Relaxed structures: I41/amd CaCrO4(110) on I41/amd LuVO4(110)

1 cell of CaCrO4(110) on 1 of LuVO4(110), with [1-1-1] along [1-1-1]; the film is strained by −1.0% and −3.8% in the plane and +3.0% along its normal. The learned potential PET-MAD placed the film on the substrate, for up to three pairs of terminations. DFT then relaxed up to 6 Å on each side of the interface, with the rest of the substrate held and the rest of the film rigid, and the same atoms of each slab alone.

The interface (8 Ca, 8 Cr, 8 Lu, 64 O and 8 V atoms), relaxed in r2SCAN+rVV10:
96
Lattice="5.8062 0 0 -2.5015 5.2397 0 0 0 53.76" pbc="T T F"
O 4.494 1.158 6.765
O -1.18 4.079 6.76
V -1.25 2.621 7.617
Lu 2.902 0.001 7.874
O 3.132 2.278 8.582
O 0.166 2.966 8.591
O 1.381 0.42 9.335
O 1.921 4.825 9.341
V 0.002 0 10.247
Lu 1.653 2.621 10.19
O -0.198 1.403 11.17
O 3.509 3.83 11.161
O 2.701 1.407 11.783
O 0.605 3.83 11.787
V 2.903 0 12.716
Lu -1.251 2.62 12.716
O 4.271 0.432 13.643
O -0.966 4.808 13.643
O 0.285 2.188 14.246
O 3.02 3.052 14.246
Lu 0 0 15.172
V 1.652 2.62 15.172
O 1.852 1.2 16.098
O 1.453 4.04 16.098
O 4.755 1.2 16.701
O -1.45 4.04 16.701
Lu 2.903 0 17.628
V -1.251 2.62 17.628
O 3.188 2.188 18.554
O 0.117 3.052 18.554
O 1.368 0.432 19.157
O 1.937 4.808 19.157
V 0 0 20.083
Lu 1.652 2.62 20.083
O -0.192 1.419 21.007
O 3.496 3.821 21.007
O 2.707 1.414 21.618
O 0.596 3.825 21.619
Lu 4.554 2.619 22.54
V 0.4 5.239 22.543
O 4.272 0.433 23.465
O -0.97 4.805 23.463
O 0.268 2.199 24.078
O 3.033 3.039 24.077
V 1.651 2.619 24.999
Lu 3.303 5.238 24.97
O 1.788 1.191 25.908
O 1.514 4.045 25.91
O 4.821 1.288 26.593
O -1.518 3.947 26.59
Cr 4.553 2.618 27.518
Ca 0.399 5.238 27.514
O 3.255 2.265 28.44
O 0.042 2.973 28.444
O 1.3 0.357 29.242
O 1.995 4.881 29.248
Ca 1.65 2.617 30.153
Cr 3.302 5.237 30.164
O -0.258 1.329 31.083
O 3.563 3.901 31.076
O 2.614 1.319 31.87
O 0.693 3.91 31.879
Ca 4.551 2.616 32.789
Cr 0.399 5.237 32.788
O 4.155 0.42 33.764
O -0.864 4.82 33.755
O 0.386 2.2 34.449
O 2.906 3.042 34.444
Cr 1.649 2.617 35.416
Ca 3.302 5.238 35.417
O 1.815 1.298 36.385
O 1.488 3.933 36.39
O 4.719 1.294 37.079
O -1.411 3.929 37.065
Cr 4.553 2.617 38.043
Ca 0.397 5.236 38.044
O 3.29 2.2 39.01
O 0.001 3.04 39.019
O 1.254 0.422 39.699
O 2.039 4.82 39.703
Ca 1.65 2.618 40.671
Cr 3.301 5.237 40.671
O -0.289 1.315 41.596
O 3.593 3.914 41.587
O 2.656 1.321 42.368
O 0.65 3.901 42.385
Ca 4.55 2.615 43.329
Cr 0.397 5.236 43.291
O 4.208 0.339 44.211
O -0.923 4.901 44.199
O 0.294 2.323 45.086
O 2.992 2.917 45.078
Ca 3.3 5.232 45.832
Cr 1.646 2.615 46.006
O 1.777 1.26 46.893
O 1.522 3.962 46.906

The strained slab of I41/amd CaCrO4(110) alone (8 Ca, 8 Cr and 32 O atoms), relaxed in r2SCAN+rVV10:
48
Lattice="5.8062 0 0 -2.5015 5.2397 0 0 0 33.6" pbc="T T F"
O -1.36 3.951 6.624
O 4.686 1.25 6.663
Cr 4.545 2.611 7.539
Ca 0.39 5.231 7.701
O 3.172 2.323 8.434
O 0.067 2.922 8.487
O 1.294 0.345 9.321
O 1.966 4.899 9.349
Ca 1.644 2.613 10.207
Cr 3.295 5.233 10.249
O 3.555 3.894 11.15
O -0.246 1.315 11.18
O 2.616 1.314 11.942
O 0.69 3.908 11.955
Ca 4.549 2.614 12.867
Cr 0.397 5.234 12.866
O 4.153 0.418 13.842
O -0.866 4.818 13.833
O 0.384 2.198 14.527
O 2.904 3.039 14.522
Cr 1.647 2.615 15.494
Ca 3.3 5.236 15.495
O 1.813 1.296 16.462
O 1.486 3.93 16.468
O -1.412 3.926 17.142
O 4.717 1.292 17.157
Cr 4.551 2.615 18.121
Ca 0.395 5.234 18.122
O 3.288 2.198 19.088
O -0.001 3.038 19.097
O 1.252 0.42 19.777
O 2.037 4.818 19.781
Ca 1.648 2.616 20.749
Cr 3.299 5.235 20.749
O -0.291 1.313 21.674
O 3.591 3.912 21.665
O 2.655 1.319 22.446
O 0.648 3.899 22.463
Ca 4.548 2.612 23.407
Cr 0.395 5.234 23.369
O 4.207 0.337 24.289
O -0.925 4.899 24.277
O 0.292 2.321 25.163
O 2.99 2.915 25.157
Ca 3.299 5.23 25.91
Cr 1.644 2.613 26.084
O 1.775 1.258 26.971
O 1.521 3.959 26.984
